Relaxed point defects in Bi2GeO5 (Cmc21)

Each is one defect in a periodic cell, named by the atoms that it adds and removes. Nearby atoms may have rearranged, and its site needn't be the most stable one. Unless it was free, the lattice is the bulk crystal's, which may come from another functional.

O in place of one Ge atom (Bi16Ge7O41, charge -4), loosely relaxed in r2SCAN:
64
Lattice="-7.8613 2.7598 5.4013 7.8613 -2.7598 5.4013 0 11.0392 0" pbc="T T T"
O 0.094 1.888 0.268
O 0.371 6.117 0.443
O -1.529 10.353 1.119
Ge -0.091 9.374 1.197
O -0.108 8.699 2.869
O -1.47 6.271 3.507
O 1.386 0.797 3.608
O 1.597 6.545 3.611
O -1.557 1.159 3.664
O 0.168 3.502 3.801
Ge -0.012 7.172 3.83
Bi -5.171 7.182 4.005
Bi -2.592 9.866 4.014
Bi -5.201 12.51 4.022
Ge 0.027 1.801 4.126
Bi -2.68 4.209 4.11
Bi 2.56 4.306 4.123
Bi 5.286 6.998 4.125
Bi 2.663 9.692 4.087
Bi 5.233 1.438 4.22
O 3.817 2.815 5.249
O 3.837 -0.019 5.286
O -4.055 2.826 5.292
O 7.225 5.477 5.325
O -3.963 5.58 5.33
O 3.93 5.648 5.275
O -3.785 8.345 5.283
O 4.062 8.386 5.323
O -3.884 11.094 5.291
O -0.181 7.712 5.53
O 0.057 1.915 5.978
O -6.513 7.778 5.959
O -1.427 10.163 6.248
O 5.845 1.559 6.339
O -1.544 4.333 6.339
O 1.514 4.521 6.306
O 1.568 9.863 6.345
O -6.338 12.701 6.293
Ge 0.037 3.621 6.629
Ge -0.023 9.176 6.613
Bi 5.372 3.606 6.734
Bi -5.094 9.507 6.732
Bi 5.413 -1.347 6.768
Bi -2.617 1.222 6.831
Bi 2.644 1.173 6.813
Bi -5.333 3.95 6.81
Bi 2.807 6.858 6.761
Bi -2.661 6.616 6.858
O 3.925 -0.084 8.044
O -4.052 2.569 7.985
O 3.873 2.68 8.042
O -4.002 5.376 8.007
O 4.014 5.571 8.011
O -3.853 8.169 7.975
O 4.021 8.306 7.987
O -3.833 10.912 8.035
O -0.16 8.507 8.247
O 0.149 3.229 8.406
O 1.459 0.732 8.815
O -1.519 0.957 8.896
O 1.655 6.584 8.949
O -1.446 6.183 8.998
Ge 0.045 1.656 9.36
Ge 0.029 7.021 9.506

O in place of one Ge atom (Bi16Ge7O41, charge +3, atomic moments summing to 0.9 μB), loosely relaxed in r2SCAN:
64
Lattice="-7.8613 2.7598 5.4013 7.8613 -2.7598 5.4013 0 11.0392 0" pbc="T T T"
O -0.227 7.859 0.193
O -1.412 10.265 0.998
Ge 0.066 9.318 1.22
O -0.285 4.602 1.273
O 3.654 5.16 2.627
O -3.739 11.035 2.596
O 0.235 8.707 2.912
O -1.348 1.596 3.232
O 0.968 3.433 3.374
O 1.499 0.654 3.553
O -1.588 6.596 3.575
O 1.496 6.291 3.679
Ge 0.283 1.856 3.903
Ge 0.007 7.218 3.925
Bi 5.257 1.556 4.047
Bi -5.196 6.945 4.039
Bi -2.599 4.293 4.074
Bi 5.378 7.052 4.116
Bi 2.712 9.81 4.142
Bi -5.163 12.566 4.111
Bi -2.7 9.652 4.153
Bi 2.562 4.433 4.301
O 3.802 2.915 5.236
O -3.871 2.827 5.269
O -3.935 5.573 5.289
O 4.252 8.497 5.308
O -3.978 11.022 5.304
O 4.02 0.073 5.393
O 3.852 5.704 5.403
O -3.99 8.305 5.37
O 7.148 -0.764 5.604
O 0.068 7.745 5.646
O -7.442 7.834 5.647
O 0.011 2.067 5.687
O -1.487 4.545 6.207
O -1.493 10.083 6.155
O -6.225 12.738 6.216
O 1.51 4.489 6.27
O 1.587 10.04 6.39
O 6.196 1.882 6.473
Ge -0.031 3.653 6.591
Ge 0.009 9.293 6.596
Bi 5.408 -1.457 6.758
Bi -2.596 1.115 6.763
Bi 2.647 1.138 6.838
Bi -5.179 3.883 6.783
Bi 5.15 4.059 6.825
Bi -2.666 6.638 6.819
Bi -5.198 9.519 6.815
Bi 2.662 6.926 6.938
O 4.096 -0.079 7.968
O -3.887 2.563 8.035
O 3.853 2.749 8.018
O -3.871 5.262 7.956
O -3.839 10.748 7.994
O 3.857 5.474 8.086
O -0.188 3.152 8.323
O -0.122 8.779 8.319
O -1.391 0.572 8.674
O -1.529 6.389 8.951
O 1.559 6.581 8.987
O 1.529 1.051 9.164
Ge -0.132 1.61 9.337
Ge -0.036 7.241 9.303

O in place of one Ge atom (Bi16Ge7O41, charge +1, atomic moments summing to 0.9 μB), loosely relaxed in r2SCAN:
64
Lattice="-7.8613 2.7598 5.4013 7.8613 -2.7598 5.4013 0 11.0392 0" pbc="T T T"
O 0.109 7.837 0.177
O 0.151 1.827 0.259
O 1.545 10.121 1.139
O 0.161 4.475 1.234
Ge 0.001 9.295 1.24
O -3.655 5.191 2.563
O -0.183 8.643 2.918
O 1.369 1.613 3.398
O -1.442 0.671 3.531
O -0.939 3.456 3.473
O -1.528 6.306 3.749
O 1.559 6.488 3.661
Bi 5.098 1.497 3.882
Ge -0.257 1.879 3.997
Ge -0.011 7.179 3.971
Bi -5.105 12.557 4.005
Bi 2.632 4.247 4.088
Bi 5.272 7.033 4.077
Bi -5.372 7.123 4.099
Bi 2.774 9.734 4.072
Bi -2.646 9.782 4.159
Bi -2.634 4.416 4.263
O 4.009 0.061 5.246
O -3.813 2.888 5.188
O 3.987 2.833 5.311
O -3.972 5.673 5.29
O 3.981 8.323 5.305
O -4.105 8.373 5.334
O 3.966 5.527 5.35
O -3.88 11.116 5.362
O 7.3 2.28 5.701
O -0.03 7.775 5.673
O -0.091 2.038 5.793
O 1.544 10.119 6.209
O -1.572 4.467 6.265
O 1.464 4.474 6.288
O 6.324 7.283 6.265
O -1.531 10.099 6.337
O -6.328 7.339 6.405
Ge -0.027 3.648 6.644
Ge 0.029 9.334 6.595
Bi -5.565 4.048 6.745
Bi 5.158 4.032 6.731
Bi 5.369 -1.607 6.787
Bi 2.692 1.115 6.78
Bi -2.608 1.246 6.843
Bi 2.679 6.723 6.768
Bi -2.732 6.869 6.821
Bi -5.223 9.626 6.831
O 3.97 -0.218 7.939
O -3.981 2.769 8.001
O 3.844 5.281 7.991
O -3.99 5.539 7.996
O 3.977 8.104 8.012
O -3.976 8.274 8.024
O -3.917 11.006 8.059
O 0.151 8.829 8.322
O -0.073 3.164 8.38
O 1.557 0.809 8.821
O -1.499 0.814 8.91
O 1.505 6.407 8.94
O -1.56 6.61 8.93
Ge 0.046 1.579 9.339
Ge 0.012 7.282 9.266

O in place of one Ge atom (Bi16Ge7O41, charge -1, atomic moments summing to 0.9 μB), loosely relaxed in r2SCAN:
64
Lattice="-7.8613 2.7598 5.4013 7.8613 -2.7598 5.4013 0 11.0392 0" pbc="T T T"
O -0.176 1.9 0.178
O 0.009 7.773 0.16
O 1.154 4.75 0.821
Ge 0.027 9.29 1.155
O -0.018 4.498 1.478
O 0.091 8.748 2.879
O -1.464 0.912 3.631
O 1.515 6.412 3.639
O -1.57 6.534 3.625
O 1.539 0.989 3.678
Bi 5.232 1.562 3.884
Bi -5.283 7.026 3.904
Ge -0.001 7.246 3.899
Bi 5.23 7.038 4.02
Bi -5.181 12.647 3.989
Bi -2.686 9.817 4.07
Bi 2.716 9.868 4.103
Bi -2.595 4.322 4.161
Bi 2.521 4.28 4.174
Ge 0.011 1.654 4.257
O -0.021 3.451 4.275
O 4.076 0.054 5.27
O 4.047 2.821 5.276
O -3.981 2.875 5.274
O -4.027 5.605 5.29
O 3.899 5.589 5.326
O -4.076 8.326 5.268
O 4.044 8.366 5.283
O -3.959 11.067 5.292
O 0.017 7.797 5.62
O -0.018 1.708 6.102
O 6.72 2.071 6.176
O -6.316 12.852 6.241
O 1.566 4.347 6.34
O -1.59 4.393 6.332
O 6.336 7.294 6.291
O -1.55 10.072 6.267
O 1.571 10.074 6.287
Ge -0.024 3.55 6.446
Ge 0.01 9.337 6.577
Bi 5.44 -1.509 6.706
Bi -5.305 3.989 6.719
Bi 5.151 4.084 6.735
Bi -2.765 6.8 6.723
Bi 2.696 6.87 6.746
Bi -2.611 1.207 6.771
Bi 2.721 1.228 6.766
Bi -5.201 9.583 6.762
O -3.96 5.446 7.948
O 4.028 -0.039 7.982
O -3.937 2.735 7.987
O 3.91 2.783 7.983
O 3.875 5.477 7.982
O -3.993 8.214 7.952
O 3.993 8.209 7.962
O -3.937 10.96 7.998
O -0.061 3.215 8.307
O 0.028 8.831 8.312
O -1.487 0.753 8.749
O 1.559 0.917 8.858
O -1.561 6.528 8.901
O 1.503 6.457 8.88
Ge -0.01 7.259 9.227
Ge -0.022 1.655 9.26

O in place of one Ge atom (Bi16Ge7O41, charge -3, atomic moments summing to 0.8 μB), loosely relaxed in r2SCAN:
64
Lattice="-7.8613 2.7598 5.4013 7.8613 -2.7598 5.4013 0 11.0392 0" pbc="T T T"
O -0.09 1.869 0.245
O -0.146 7.851 0.202
O 0.594 5.142 0.731
Ge -0.028 9.345 1.193
O -0.067 8.795 2.918
O -1.515 6.405 3.538
O 1.451 0.873 3.603
O -1.514 1.079 3.586
O 1.572 6.571 3.61
O 0.127 3.505 3.711
Ge -0.017 7.242 3.854
Bi -5.164 7.039 4.009
Bi -2.651 9.817 4.021
Bi -5.186 12.566 4.023
Ge 0.024 1.81 4.082
Bi -2.603 4.242 4.062
Bi 2.497 4.318 4.064
Bi 5.196 7.024 4.075
Bi 2.641 9.782 4.061
Bi 5.232 1.514 4.266
O 3.774 2.863 5.239
O 3.882 0.012 5.274
O -4.003 2.854 5.263
O -3.915 5.582 5.278
O 3.884 5.653 5.284
O -3.848 8.313 5.3
O 3.994 8.374 5.299
O -3.931 11.068 5.289
O -0.105 7.767 5.583
O 0.015 1.936 5.928
O -1.548 4.38 6.289
O 1.493 4.507 6.284
O 6.33 7.43 6.34
O 1.539 10.002 6.31
O -1.506 10.152 6.258
O -6.32 12.797 6.299
O 5.83 1.714 6.361
O -6.122 7.227 6.366
Ge 0.009 3.628 6.62
Ge -0.03 9.284 6.579
Bi 5.424 -1.418 6.746
Bi 5.257 3.754 6.724
Bi -5.102 9.531 6.745
Bi 2.636 1.176 6.798
Bi -2.642 1.26 6.79
Bi -5.316 3.99 6.791
Bi -2.702 6.667 6.814
Bi 2.766 6.833 6.754
O 3.946 -0.073 8.007
O -4.032 2.632 7.965
O 3.832 2.74 8.049
O -4.017 5.445 7.985
O 3.945 5.531 8.038
O -3.838 8.256 7.987
O 4.018 8.26 7.97
O -3.909 10.951 7.992
O -0.088 8.733 8.296
O 0.081 3.222 8.388
O 1.461 0.79 8.843
O -1.558 0.915 8.814
O -1.507 6.379 9.043
O 1.581 6.554 9.068
Ge -0.021 1.641 9.334
Ge -0.004 7.222 9.318

Bi in place of one O atom (Bi17Ge8O39, charge +1), loosely relaxed in r2SCAN:
64
Lattice="-7.8613 2.7598 5.4013 7.8613 -2.7598 5.4013 0 11.0392 0" pbc="T T T"
O -0.043 7.764 0.207
O 0.035 2.175 0.281
Ge 0.028 3.847 1.048
Ge -0.022 9.332 1.118
O -0.011 8.991 2.886
O -1.463 6.578 3.541
O 1.48 6.582 3.539
Bi 0.012 4.452 3.691
O 1.503 0.845 3.782
O -1.548 0.914 3.789
Ge 0.013 7.495 3.86
Bi 5.295 1.461 3.989
Bi 2.983 4.18 3.991
Bi -5.243 7.114 3.988
Bi 5.289 7.101 4.021
Bi -5.306 12.479 4.025
Bi -2.997 4.127 4.061
Bi 2.679 9.782 4.107
Bi -2.628 9.854 4.066
Ge -0.007 1.713 4.198
O 4 2.787 5.23
O 4.034 5.54 5.243
O 3.991 0.002 5.325
O -4.097 2.792 5.302
O -4.045 5.519 5.281
O -3.885 8.306 5.255
O 3.993 8.306 5.319
O -3.962 11.078 5.296
O -0.037 7.892 5.605
O 6.361 1.849 5.989
O -6.333 7.418 5.991
O 0.012 1.934 6.083
O 6.342 7.402 6.207
O -6.366 12.883 6.189
O 1.5 4.441 6.327
O -1.556 4.364 6.383
O 1.572 10.076 6.389
O -1.545 10.15 6.361
Bi -2.624 6.646 6.648
Ge -0.009 9.374 6.648
Bi 2.595 1.155 6.708
Bi 2.713 6.71 6.71
Bi -5.134 9.492 6.695
Bi 5.22 -1.562 6.77
Bi -2.664 1.206 6.759
Ge 0.004 3.635 6.766
Bi 5.256 3.953 6.765
Bi -5.341 3.907 6.859
O 3.957 2.625 7.93
O 3.989 5.466 7.926
O -3.834 8.163 7.918
O 3.874 -0.102 8.049
O -4.024 2.643 8.001
O -3.927 5.46 7.97
O 3.932 8.188 7.983
O -3.917 10.944 8.001
O -0.026 8.798 8.362
O 0.036 3.319 8.545
O 1.497 0.865 8.924
O -1.489 6.391 8.882
O -1.551 0.981 8.994
O 1.572 6.52 8.959
Ge 0.015 1.691 9.342
Ge -0.004 7.221 9.267

Bi in place of one O atom (Bi17Ge8O39, charge +3), loosely relaxed in r2SCAN:
64
Lattice="-7.8613 2.7598 5.4013 7.8613 -2.7598 5.4013 0 11.0392 0" pbc="T T T"
O 0.065 2.213 0.324
Ge 0.047 3.897 1.064
Ge -0.046 9.318 1.079
O 3.773 -0.099 2.605
O -0.015 8.821 2.824
O -1.332 6.239 3.541
O 1.333 6.243 3.554
O -1.546 1.422 3.812
Bi -0.009 4.389 3.774
Ge 0.001 7.381 3.829
Bi -2.762 9.815 3.925
Bi 5.324 1.437 3.985
Bi 3.005 4.164 3.96
Bi -5.27 7.11 3.971
Bi -5.344 12.48 3.985
O 1.409 0.77 4.061
Bi -3.02 4.112 4.062
Bi 5.327 7.129 4.07
Bi 2.702 9.759 4.146
Ge -0.172 0.974 4.776
O 4.02 2.774 5.239
O 4.066 5.505 5.242
O -3.882 8.369 5.199
O 4.027 -0.002 5.325
O -4.147 2.783 5.342
O -4.154 5.484 5.293
O 4.024 8.326 5.313
O -3.968 11.081 5.287
O 7.709 5.061 5.471
O -0.099 7.86 5.539
O -0.841 10.597 5.795
O 6.375 1.882 5.987
O -6.331 7.474 5.959
O 0.081 2.098 6.173
O -6.395 12.876 6.183
O 6.309 7.407 6.289
O 1.463 4.597 6.423
O -1.624 4.364 6.512
Ge 0.189 9.337 6.53
O 1.842 9.855 6.511
Bi 2.649 1.192 6.71
Bi 5.253 3.921 6.695
Bi -2.616 6.576 6.685
Bi 2.7 6.712 6.691
Bi -5.115 9.484 6.659
Bi 5.234 -1.503 6.755
Bi -2.815 1.344 6.776
Bi -5.393 3.939 6.783
Ge -0.007 3.764 6.878
O 3.932 2.655 7.924
O 4.021 5.525 7.943
O -3.826 8.15 7.887
O -3.939 5.423 7.98
O 3.902 8.247 7.968
O -3.89 10.92 7.988
O 3.875 -0.075 8.081
O -0.282 8.823 8.168
O 0.069 3.391 8.645
O -1.49 6.348 8.799
O 1.494 0.884 8.945
O 1.561 6.648 8.876
O -1.556 1.032 9.026
Ge -0.05 7.274 9.151
Ge 0.019 1.722 9.371

Bi in place of one O atom (Bi17Ge8O39, charge +5), loosely relaxed in r2SCAN:
64
Lattice="-7.8613 2.7598 5.4013 7.8613 -2.7598 5.4013 0 11.0392 0" pbc="T T T"
O -0.126 7.794 0.202
Ge -0.684 3.153 1.253
Ge -0.03 9.274 1.254
O 3.914 -0.135 2.706
O -3.848 10.988 2.669
O 0.002 3.035 2.872
O -0.235 8.783 2.963
O -1.491 6.345 3.543
O -1.537 0.778 3.619
O 1.511 0.762 3.729
O 1.578 6.636 3.803
Ge -0.05 7.254 3.939
Bi 5.106 1.519 4.03
Ge -0.013 1.565 3.988
Bi -5.185 12.579 4.03
Bi -2.782 4.387 4.118
Bi 5.43 7.121 4.157
Bi 2.684 9.731 4.203
Bi -2.592 9.845 4.21
Bi 2.596 4.451 4.366
O -4.018 5.857 5.171
O -3.994 2.84 5.336
O 3.925 2.862 5.258
O 3.997 5.659 5.344
O -4.551 8.387 5.334
O 4.002 0.023 5.362
O 4.097 8.382 5.406
O -3.884 11.138 5.421
O -7.504 5.097 5.492
O -0.018 2.27 5.63
O -0.209 7.813 5.672
O 6.375 1.817 6.174
O -1.46 4.682 6.245
O 6.506 7.57 6.217
O -1.364 10.333 6.216
O 1.68 9.907 6.405
O 1.573 4.572 6.484
O -6.224 12.583 6.478
Ge 0.005 3.78 6.601
Bi -5.299 6.796 6.639
Ge 0.032 9.355 6.614
Bi 2.654 1.189 6.736
Bi 2.724 6.941 6.732
Bi -2.539 1.286 6.842
Bi 5.27 3.978 6.774
Bi 5.194 -1.533 6.867
Bi -5.364 3.606 6.879
Bi -2.204 6.661 6.872
Bi -5.192 9.963 6.861
O -3.922 5.447 7.778
O 3.887 2.71 7.93
O 3.986 5.519 7.94
O -4.151 8.136 7.893
O 3.958 -0.08 8.024
O -3.75 10.973 8.082
O -0.111 3.221 8.292
O -0.166 8.875 8.344
O 1.558 6.624 8.839
O 1.537 0.844 8.872
O -1.412 6.379 8.897
Bi 2.534 4.405 8.959
O -1.515 0.935 9.075
Ge 0.055 1.683 9.219
Ge 0.031 7.33 9.27

Bi in place of one O atom (Bi17Ge8O39, charge -1), loosely relaxed in r2SCAN:
64
Lattice="-7.8613 2.7598 5.4013 7.8613 -2.7598 5.4013 0 11.0392 0" pbc="T T T"
O 0.094 2.209 0.182
O -0.123 7.769 0.219
Ge 0.023 3.874 0.927
Ge -0.016 9.306 1.18
O -0.059 8.902 2.927
Bi -0.045 4.087 3.478
O -1.538 6.612 3.62
O 1.606 6.727 3.671
O 1.512 0.714 3.842
O -1.518 0.8 3.793
Ge 0.006 7.383 3.929
Bi 5.255 1.517 3.976
Bi -5.308 7.188 3.969
Bi 2.898 4.303 4.116
Bi 5.346 7.135 4.06
Bi 2.706 9.73 4.133
Bi -2.609 9.805 4.098
Bi -5.277 12.505 4.057
Ge 0.013 1.594 4.201
Bi -3.015 4.258 4.161
O 4.021 -0.009 5.339
O 3.968 2.742 5.295
O -3.946 8.352 5.278
O -3.939 11.077 5.317
O -4.129 2.766 5.387
O -4.28 5.64 5.411
O 4.162 5.654 5.367
O 4.08 8.364 5.356
O -0.092 7.838 5.673
O -6.489 7.651 5.838
O 6.347 1.88 5.918
O 0.041 1.963 6.038
O 6.431 7.493 6.213
O -1.494 10.181 6.344
O -6.328 12.786 6.259
O -1.594 4.345 6.419
O 1.53 4.494 6.364
O 1.612 9.987 6.418
Bi 2.674 1.177 6.697
Ge 0.009 3.682 6.69
Bi -2.773 6.728 6.666
Bi 2.793 6.806 6.713
Ge 0.004 9.345 6.662
Bi -5.153 9.567 6.745
Bi 5.28 -1.484 6.843
Bi -2.681 1.265 6.757
Bi 5.24 3.953 6.801
Bi -5.355 3.93 6.914
O 3.886 2.696 7.937
O -3.858 8.25 7.909
O -4.014 2.648 8.039
O -4.004 5.47 8.01
O 3.993 5.516 7.973
O 3.999 8.22 8.008
O -3.882 10.983 8.023
O 3.921 -0.086 8.074
O -0.066 8.841 8.4
O 0.07 3.311 8.467
O 1.51 0.828 8.91
O -1.514 6.427 8.879
O 1.565 6.615 8.936
O -1.527 0.99 8.953
Ge 0.042 1.698 9.263
Ge -0.029 7.248 9.28

Bi in place of one O atom (Bi17Ge8O39, charge +2, atomic moments summing to 0.8 μB), loosely relaxed in r2SCAN:
64
Lattice="-7.8613 2.7598 5.4013 7.8613 -2.7598 5.4013 0 11.0392 0" pbc="T T T"
O 0.087 2.214 0.241
Ge 0.034 3.881 0.984
Ge -0.016 9.283 1.122
O 3.779 -0.089 2.625
O -3.911 2.703 2.691
O 0.105 8.69 2.822
O 1.142 6.033 3.433
Bi -0.02 3.798 3.612
O -1.718 6.548 3.627
O -1.265 1.671 3.807
Ge -0.111 7.208 3.81
Bi -5.332 7.142 3.945
Bi -2.784 9.728 3.918
Bi 5.298 1.48 3.984
Bi 2.963 4.232 4.03
Bi -5.295 12.526 4.008
Bi -2.995 4.269 4.11
Bi 5.36 7.129 4.09
O 1.483 0.711 4.157
Bi 2.711 9.734 4.152
Ge -0.084 0.945 4.885
O -3.942 8.391 5.201
O 4.073 -0.031 5.331
O 4.006 2.767 5.268
O 4.079 5.599 5.274
O 4.073 8.342 5.331
O -3.929 11.091 5.28
O -4.131 2.815 5.374
O 7.68 5.074 5.445
O -4.256 5.556 5.35
O -0.018 7.773 5.523
O -0.824 10.541 5.748
O -6.415 7.573 5.892
O 6.352 1.887 5.988
O -6.373 12.85 6.193
O 0.105 2.016 6.326
O 6.347 7.397 6.345
O 1.503 4.582 6.427
O -1.622 4.349 6.475
Ge 0.212 9.264 6.484
O 1.859 9.803 6.5
Bi 2.717 1.198 6.715
Bi -2.678 6.632 6.691
Bi 2.703 6.77 6.678
Bi -5.156 9.51 6.692
Bi 5.25 -1.477 6.756
Bi -2.822 1.367 6.792
Ge 0.004 3.774 6.83
Bi 5.265 3.944 6.757
Bi -5.381 3.971 6.797
O 3.885 2.708 7.924
O 3.98 5.556 7.946
O -3.846 8.192 7.874
O -3.968 5.437 7.984
O 3.941 8.256 7.978
O -3.876 10.925 8.009
O -0.298 8.818 8.13
O 0.063 3.428 8.617
O -1.498 6.36 8.781
O 1.519 0.894 8.918
O 1.554 6.669 8.858
O -1.54 1.027 8.983
Ge -0.06 7.286 9.135
Ge 0.033 1.738 9.291

Bi in place of one O atom (Bi17Ge8O39, charge +4, atomic moments summing to 0.8 μB), relaxed in r2SCAN:
64
Lattice="-7.8613 2.7598 5.4013 7.8613 -2.7598 5.4013 0 11.0392 0" pbc="T T T"
O 0.079 2.149 0.27
Ge 0.05 3.797 1.028
Ge -0.038 9.332 1.058
O 3.807 -0.078 2.615
O -0.037 8.902 2.824
O 1.343 6.348 3.607
O -1.323 6.319 3.661
O -1.572 1.412 3.797
Bi 3.07 4.164 3.918
Ge 0.002 7.496 3.861
Bi -2.761 9.802 3.941
Bi 5.277 1.399 4.026
Bi -3.01 4.09 4.018
Bi 0.055 4.579 4.006
Bi -5.212 7.073 4.023
Bi -5.357 12.475 3.995
O 1.408 0.758 4.063
Bi 5.336 7.13 4.072
Bi 2.694 9.759 4.124
Ge -0.188 0.956 4.739
O 4.054 2.778 5.244
O -3.866 8.348 5.22
O 4.013 -0.006 5.309
O -4.146 2.78 5.319
O -4.128 5.475 5.299
O 4.096 5.491 5.268
O 4.01 8.325 5.315
O -3.976 11.054 5.287
O 7.715 5.056 5.48
O -0.091 7.906 5.584
O -0.869 10.598 5.784
O 1.15 4.668 6.075
O -6.302 7.377 6.11
O 6.329 1.746 6.188
O 0.068 2.044 6.175
O 6.323 7.431 6.248
O -6.374 12.871 6.172
O -1.665 4.312 6.375
O 1.837 9.885 6.497
Ge 0.179 9.382 6.568
Bi 2.62 1.159 6.705
Bi 5.232 3.944 6.73
Bi -2.572 6.569 6.678
Bi 2.746 6.782 6.687
Bi -5.089 9.503 6.675
Bi 5.243 -1.495 6.761
Bi -2.815 1.337 6.754
Bi -5.36 3.947 6.771
Ge -0.099 3.69 6.869
O 3.87 2.7 7.947
O 3.996 5.493 7.945
O -3.765 8.164 7.881
O -3.887 5.399 7.985
O 3.921 8.227 7.954
O -3.902 10.929 7.978
O 3.865 -0.091 8.055
O -0.26 8.862 8.212
O 0.114 3.38 8.609
O -1.448 6.322 8.783
O 1.483 0.841 8.895
O 1.574 6.647 8.865
O -1.571 1.04 8.974
Ge -0.031 7.278 9.152
Ge 0.017 1.686 9.316

Bi in place of one O atom (Bi17Ge8O39, charge +6, atomic moments summing to 0.9 μB), loosely relaxed in r2SCAN:
64
Lattice="-7.8613 2.7598 5.4013 7.8613 -2.7598 5.4013 0 11.0392 0" pbc="T T T"
O -0.128 7.786 0.205
Ge -0.69 3.17 1.262
Ge -0.03 9.266 1.258
O 3.914 -0.143 2.711
O -3.838 11.008 2.677
O 0.012 3.044 2.878
O -0.243 8.765 2.964
O -1.498 6.323 3.522
O -1.538 0.789 3.619
O 1.508 0.747 3.721
O 1.554 6.58 3.765
Ge -0.067 7.239 3.937
Bi 5.097 1.509 4.027
Ge -0.007 1.566 3.985
Bi -5.192 12.578 4.029
Bi -2.813 4.375 4.108
Bi 5.48 7.163 4.162
Bi 2.692 9.728 4.214
Bi -2.557 9.871 4.21
Bi 2.652 4.506 4.394
O 3.903 2.887 5.242
O -4.03 5.883 5.157
O -4 2.836 5.339
O 3.994 0.034 5.365
O 4.039 5.695 5.355
O -4.589 8.374 5.37
O 4.116 8.396 5.414
O -3.891 11.127 5.421
O -7.503 5.133 5.489
O -0.011 2.25 5.633
O -0.204 7.795 5.668
O 6.331 1.814 6.182
O -1.443 4.683 6.218
O 6.537 7.598 6.22
O -1.359 10.325 6.221
O 1.604 4.531 6.446
O 1.686 9.891 6.412
O -6.208 12.539 6.501
Ge 0.01 3.768 6.584
Bi -5.347 6.739 6.639
Ge 0.034 9.341 6.614
Bi 2.621 1.176 6.741
Bi -2.542 1.284 6.84
Bi 5.288 3.977 6.793
Bi 2.756 6.977 6.756
Bi 5.198 -1.509 6.874
Bi -5.383 3.571 6.892
Bi -2.198 6.637 6.87
Bi -5.213 9.996 6.856
O -3.94 5.438 7.768
O 3.861 2.719 7.921
O -4.198 8.122 7.864
O 3.949 -0.069 8.03
O 4.008 5.537 7.954
O -3.753 10.965 8.085
O -0.084 3.246 8.287
O -0.159 8.861 8.343
O 1.563 6.614 8.846
O 1.529 0.847 8.873
Bi 2.543 4.412 8.935
O -1.413 6.366 8.895
O -1.521 0.975 9.08
Ge 0.058 1.707 9.22
Ge 0.03 7.318 9.272

Bi in place of one Ge atom (Bi17Ge7O40, charge +1), loosely relaxed in r2SCAN:
64
Lattice="-7.8613 2.7598 5.4013 7.8613 -2.7598 5.4013 0 11.0392 0" pbc="T T T"
O 0.004 2.078 0.2
O -0.017 7.763 0.21
Ge -0.001 9.302 1.181
Bi -0.022 3.828 1.293
O 0.011 8.791 2.915
O 0.037 3.299 3.28
O -1.484 6.405 3.508
O -1.525 0.934 3.65
O 1.525 6.446 3.554
O 1.526 0.9 3.652
Ge 0.003 7.25 3.869
Bi 5.12 1.532 3.99
Bi -5.151 7.065 4.025
Ge 0.008 1.641 4.072
Bi -2.691 4.31 4.093
Bi 2.659 4.344 4.093
Bi 5.227 7.059 4.088
Bi -2.619 9.84 4.087
Bi 2.639 9.813 4.091
Bi -5.21 12.57 4.064
O 3.932 0.055 5.289
O -3.964 2.84 5.299
O 3.929 2.842 5.293
O -3.934 5.596 5.311
O 3.91 5.623 5.328
O -3.897 8.355 5.302
O 3.949 8.356 5.313
O -3.902 11.12 5.309
O -0.036 7.775 5.599
O 0.009 2.163 5.799
O 6.04 1.821 6.339
O -1.547 4.54 6.312
O 1.504 4.596 6.283
O 6.331 7.342 6.302
O -6.106 7.381 6.345
O -1.51 10.141 6.258
O 1.529 10.094 6.263
O -6.336 12.855 6.268
Ge -0.004 3.786 6.635
Ge -0.002 9.31 6.57
Bi 5.182 -1.557 6.775
Bi -2.627 1.238 6.772
Bi 2.671 1.22 6.766
Bi -5.214 3.946 6.758
Bi 5.147 4.063 6.762
Bi -2.657 6.758 6.788
Bi 2.621 6.783 6.787
Bi -5.108 9.587 6.775
O 3.926 -0.071 8.004
O -3.953 2.7 8.005
O 3.901 2.743 8.012
O -3.96 5.46 7.98
O 3.906 5.484 7.999
O -3.893 8.244 8.024
O 3.936 8.211 8.012
O -3.882 10.988 8.013
O -0.006 8.797 8.303
O 0.027 3.294 8.385
O -1.512 0.914 8.916
O 1.541 0.904 8.934
O -1.522 6.442 8.978
O 1.521 6.464 8.977
Ge 0.015 1.69 9.221
Ge -0.007 7.262 9.271

Bi in place of one Ge atom (Bi17Ge7O40, charge -1), loosely relaxed in r2SCAN:
64
Lattice="-7.8613 2.7598 5.4013 7.8613 -2.7598 5.4013 0 11.0392 0" pbc="T T T"
O -0.012 2.166 0.05
O -0.023 7.791 0.189
Ge -0.01 9.324 1.161
Bi -0.024 3.706 1.535
O 0.014 8.795 2.891
O -1.473 6.396 3.501
O 1.518 6.448 3.548
O -1.482 0.99 3.686
O 1.512 0.984 3.708
Ge 0.004 7.26 3.852
Bi 5.26 1.583 4.036
Bi 5.189 7.047 4.031
Bi -5.249 7.077 4.047
Bi -5.221 12.586 4.044
Bi -2.647 4.298 4.139
Bi 2.616 4.3 4.117
Bi -2.662 9.841 4.054
Bi 2.677 9.852 4.073
Ge 0.01 1.656 4.327
O 0.017 3.456 4.259
O 3.932 2.86 5.249
O 4.016 0.036 5.287
O -4.002 2.873 5.278
O -3.96 5.599 5.299
O 3.899 5.632 5.281
O -3.909 8.361 5.259
O 3.954 8.356 5.294
O -3.934 11.115 5.264
O -0.052 7.78 5.577
O 6.317 2.055 6.083
O 0.007 1.801 6.151
O -6.233 7.47 6.199
O -6.356 12.885 6.248
O -1.57 4.473 6.282
O 1.558 4.501 6.269
O 6.318 7.346 6.288
O -1.537 10.103 6.274
O 1.535 10.068 6.262
Ge 0.001 3.65 6.408
Ge -0.006 9.31 6.562
Bi 5.208 -1.551 6.74
Bi 5.198 3.986 6.743
Bi -5.197 9.493 6.731
Bi -2.642 1.218 6.793
Bi 2.691 1.222 6.784
Bi -5.213 3.996 6.765
Bi 2.649 6.748 6.767
Bi -2.69 6.766 6.759
O 3.946 -0.107 7.993
O -3.971 2.705 7.978
O 3.941 2.705 7.975
O -3.933 5.459 7.962
O 3.892 5.489 8.002
O -3.901 8.247 7.971
O 3.932 8.212 7.972
O -3.926 10.984 8.018
O 0.017 3.345 8.265
O 0.005 8.781 8.289
O -1.504 0.906 8.837
O 1.533 0.917 8.843
O -1.549 6.492 8.939
O 1.515 6.465 8.975
Ge 0.01 1.763 9.123
Ge -0.014 7.254 9.268
